Relaxed point defects in Cu2ZnSnSe2S2 (Fmm2)

Each is one defect in a periodic cell, named by the atoms that it adds and removes. Nearby atoms may have rearranged, and its site needn't be the most stable one. Unless it was free, the lattice is the bulk crystal's, which may come from another functional.

One interstitial Zn atom (Cu12S12Se12Sn6Zn7), relaxed in r2SCAN:
49
Lattice="-3.897 7.8771 5.5755 -3.897 7.8771 -5.5755 -7.7941 -7.8771 0" pbc="T T T"
Cu -5.775 5.949 -5.525
S -9.744 3.824 -4.414
S -5.858 3.972 -4.365
S -9.887 -0.013 -4.317
S -5.715 7.88 -4.331
Zn -7.818 3.88 -3.05
Sn -11.695 3.884 -2.887
Sn -3.884 3.99 -2.883
Sn -7.675 7.896 -2.868
Sn -7.934 -0.032 -2.831
Zn -3.924 7.869 -2.845
Se -7.891 5.752 -1.488
Se -7.881 10.032 -1.472
Se -7.797 -2.103 -1.376
Se -3.849 1.923 -1.384
Se -7.787 2.057 -1.389
Se -11.626 5.982 -1.388
Se -11.668 1.877 -1.255
Se -3.872 5.998 -1.254
Cu -13.735 6.002 -0.114
Cu -5.836 -2.062 0.04
Cu -1.873 1.937 0.049
Cu -5.812 2.007 0.01
Cu -5.969 5.921 -0.009
Cu -5.952 9.919 0.013
Cu -9.758 5.905 0.127
Cu -9.745 9.863 0.137
Cu -9.668 -1.93 0.196
Cu -9.664 1.905 0.175
S -6.719 7.909 0.877
S -5.625 -0.019 1.102
S -9.77 3.927 1.233
S -1.963 3.902 1.205
S -13.616 4.016 1.18
S -5.834 3.963 1.181
S -9.916 7.879 1.262
S -9.267 -0.008 1.373
Sn -4.378 7.868 1.688
Zn -7.335 -0.017 2.573
Zn -11.692 3.892 2.611
Zn -3.89 4.032 2.559
Sn -7.787 3.948 2.673
Zn -8.068 7.88 2.71
Zn -10.005 0.006 3.659
Se -11.778 1.877 3.969
Se -3.98 6.002 3.978
Se -7.721 1.862 4.197
Se -7.763 5.977 4.221
Cu -9.842 1.855 5.457

One interstitial Zn atom (Cu12S12Se12Sn6Zn7, charge +1, atomic moments summing to 0.7 μB), loosely relaxed in r2SCAN:
49
Lattice="-3.897 7.8771 5.5755 -3.897 7.8771 -5.5755 -7.7941 -7.8771 0" pbc="T T T"
S -5.507 7.874 -4.598
S -9.706 0.027 -4.408
S -5.873 3.932 -4.435
S -9.757 3.912 -4.312
Sn -7.522 8.12 -3.056
Zn -11.601 -0.042 -3.044
Sn -11.902 3.764 -2.972
Zn -7.674 3.825 -2.987
Sn -3.897 3.909 -2.951
Sn -7.738 -0.033 -2.944
Zn -9.7 5.985 -2.913
Se -7.707 5.823 -1.491
Se -11.776 5.943 -1.528
Se -3.922 5.972 -1.452
Se -7.8 -2.082 -1.44
Se -11.702 1.804 -1.406
Se -3.896 1.847 -1.446
Se -7.804 2.005 -1.416
Se -7.794 10.096 -1.35
Cu -5.847 2.015 -0.053
Cu -1.915 1.967 -0.088
Cu -9.749 5.908 -0.102
Cu -9.777 -1.971 -0.036
Cu -5.881 -1.986 0.033
Cu -9.773 1.975 0.003
Cu -9.741 9.829 0.033
Cu -5.862 9.849 0.02
Cu -13.788 5.925 0.136
Cu -5.758 5.898 0.112
S -9.783 -0.005 1.119
S -2.083 3.913 1.061
S -9.78 3.953 1.105
S -9.685 7.84 1.125
S -6.009 -0.001 1.196
S -13.585 3.939 1.186
S -5.836 3.914 1.18
S -5.929 7.879 1.172
Zn -7.966 0.13 2.521
Zn -11.655 3.977 2.509
Zn -3.929 3.956 2.537
Sn -7.831 3.965 2.626
Zn -7.823 7.835 2.56
Sn -3.94 7.908 2.629
Se -11.647 2.113 4.083
Se -3.844 5.832 4.087
Se -7.777 1.914 4.152
Se -7.793 5.987 4.187
Cu -9.744 1.943 5.52
Cu -5.788 5.88 5.529

One interstitial Zn atom (Cu24S24Se24Sn12Zn13, charge +2), loosely relaxed in r2SCAN:
97
Lattice="0 -11.8157 5.5755 7.7941 0 -11.151 7.7941 0 11.151" pbc="T T T"
Sn 7.803 -3.939 -8.496
Se 7.793 -5.99 -6.991
Se 7.8 -1.861 -7.003
Cu 5.86 -5.91 -5.545
Cu 9.735 -5.905 -5.544
Cu 9.743 -1.965 -5.548
Cu 5.987 -1.965 -5.439
S 5.819 -7.877 -4.394
S 9.777 -7.871 -4.39
S 5.888 -3.947 -4.388
S 9.695 -3.935 -4.398
Zn 7.861 -11.785 -3.002
Zn 7.804 -3.94 -2.999
Zn 11.684 -0.012 -3.002
Sn 7.801 -7.87 -2.918
Sn 3.882 -3.906 -2.949
Sn 11.661 -3.937 -2.913
Sn 7.808 -0.019 -2.921
Se 7.796 -9.927 -1.408
Se 3.866 -5.964 -1.446
Se 11.686 -5.988 -1.4
Se 7.776 -5.804 -1.407
Se 7.792 -2.069 -1.395
Se 3.874 -1.858 -1.437
Se 11.689 -1.879 -1.393
Cu 5.86 -9.824 0.042
Cu 9.74 -9.84 0.036
Cu 5.805 -5.924 -0.013
Cu 9.731 -5.944 0
Cu 1.945 -1.959 0.022
Cu 5.81 -1.969 -0.016
Cu 13.675 -1.964 -0.019
Cu 9.741 -1.972 0.052
S 5.691 -3.945 1.11
S 13.635 -3.931 1.145
S 5.836 0 1.145
S 5.81 -11.794 1.197
S 9.783 -11.812 1.184
S 1.91 -7.858 1.165
S 5.892 -7.858 1.198
S 9.693 -7.874 1.206
S 13.679 -7.869 1.187
S 1.958 -3.933 1.156
S 9.719 -3.966 1.274
Zn 3.882 -11.798 2.552
Sn 3.889 -7.867 2.644
Zn 7.786 -7.935 2.584
Sn 11.697 -7.898 2.648
Sn 7.568 -4.135 2.638
Zn 11.829 -4.087 2.559
Zn 3.821 -3.955 2.564
Zn 9.738 -1.958 2.697
Se 3.88 -9.928 4.137
Se 3.887 -2.063 4.143
Se 11.796 -1.997 4.07
Se 7.689 -1.937 4.078
Se 11.708 -9.954 4.165
Se 7.78 -9.792 4.178
Se 7.768 -6.081 4.226
Se 11.69 -5.854 4.194
Se 3.878 -5.812 4.156
Cu 9.742 -1.967 5.509
Cu 1.951 -9.831 5.6
Cu 5.809 -9.838 5.58
Cu 9.744 -9.817 5.555
Cu 13.682 -9.818 5.556
Cu 5.794 -5.924 5.618
Cu 9.735 -5.921 5.62
Cu 5.677 -1.969 5.732
S 1.926 -11.804 6.739
S 13.793 -11.802 6.68
S 9.698 -3.921 6.713
S 9.781 -0.014 6.711
S 9.753 -11.788 6.841
S 5.77 -7.892 6.768
S 9.776 -7.893 6.766
S 5.863 -3.957 6.777
Zn 7.637 -11.665 8.14
Zn 11.709 -7.817 8.121
Zn 7.798 -3.922 8.123
Sn 3.878 -11.798 8.236
Sn 11.912 -11.614 8.202
Zn 3.866 -7.873 8.162
Sn 7.77 -7.846 8.212
Se 3.891 -9.748 9.749
Se 7.787 -5.797 9.717
Se 7.816 -2.051 9.708
Se 7.795 -9.891 9.758
Se 11.705 -9.661 9.78
Cu 5.833 -9.831 11.177
Cu 9.75 -9.833 11.188
Cu 5.852 -5.914 11.165
Cu 9.722 -5.9 11.156
S 5.801 -11.796 12.336
Zn 7.805 -7.856 13.709
Sn 7.808 -11.808 13.78
Se 7.827 -9.743 15.276
